Cs2SnBrCl3I2 (Cm)

Cs2SnBrCl3I2 was built from Cs2SnBr4I2 (Immm; itself a constructed crystal) by replacing 75% of the Br by Cl in an ordered pattern, then rearranging the Br and I atoms into a pattern of space group Cm.

VASP relaxed the cell in HSE06, with PBE PAW potentials (Cl, Br, Sn_d, I_GW, Cs_sv), a 450 eV cutoff, Gaussian smearing of 0.02 eV, 25% exact exchange screened at 0.2 1/Å, and energies, forces and stresses corrected to twice the k-points along each axis by r2SCAN's change. That geometry also served for G0W0@HSE06 (VASP).

Computing times, on virtual CPUs of a shared AMD EPYC server
Method | k-points | One run
HSE06 (VASP) | 2×2×2 | 7.5 min on 16 CPUs
r2SCAN (VASP) | 3×3×2 | 4 min on 6 CPUs
PBE0-1/3 (VASP) | 2×2×1 | 5.5 min on 4 CPUs
G0W0@HSE06 (VASP) | 1×1×1 | 24 min on 8 CPUs
evGW0@r2SCAN (VASP) | 2×2×1 | 28 min on 16 CPUs
One run is the wall time to compute the 18-atom cell from scratch, at fixed geometry with those k-points, plus any analysis of its bands, orbitals and charges, which differs between methods. Semilocal runs correct the energies, forces and stresses of HSE06 (VASP) for a coarse k-mesh, and a single run's time leaves them out.

The G0W0@HSE06 gap is rough, as its basis and k-mesh aren't fully converged. Spin-orbit coupling is left out of the properties listed below, though the crystal holds I. The formation energy's elemental references include the Br2 molecule and the I2 molecule. The HSE06 k-mesh is coarse, which can put its gap about 0.05 eV off.

data_Cs2SnBrCl3I2
_symmetry_space_group_name_H-M 'Cm'
_symmetry_Int_Tables_number 8
_cell_length_a 11.478
_cell_length_b 11.323
_cell_length_c 11.032
_cell_angle_alpha 90
_cell_angle_beta 90.4
_cell_angle_gamma 90
loop_
_atom_site_label
_atom_site_fract_x
_atom_site_fract_y
_atom_site_fract_z
Br1 0.2315 0 0.9969
I1 0.7364 0 0.4903
Cl1 0.2758 0 0.505
Cl2 0.7866 0 0.0074
Cl3 0.4873 0.2174 0.4981
Cl4 0.0014 0.2181 0.0026
Sn1 0.0014 0 0.0028
Sn2 0.489 0 0.4979
I2 0.9961 0 0.7471
Br2 0.4831 0 0.2609
I3 0.5001 0 0.7562
I4 0.01 0 0.258
Cs1 0.2497 0.2456 0.7494
Cs2 0.2566 0.2482 0.2388

Method | Band gap (eV) | Formation energy (eV/atom) | Volume per atom (Å³)
HSE06 | 2.27 | −1.397 | 39.83
G0W0@HSE06 | 3.59 | n/a | n/a

In HSE06 the gap is direct in this ordered cell; the valence edge is mainly I p; the conduction edge is mainly Sn s and Cl p. The self-consistent evGW0@r2SCAN in the program VASP gives a band gap of 3.83 eV. PBEsol in the program VASP disagrees on the band gap, giving 0.91 eV. Local-orbital LDA in the program SIESTA disagrees on the band gap, giving 1.07 eV.

At 0 K, the machine-learned potential PET-OMat-S finds a vibration that is very soft or unstable.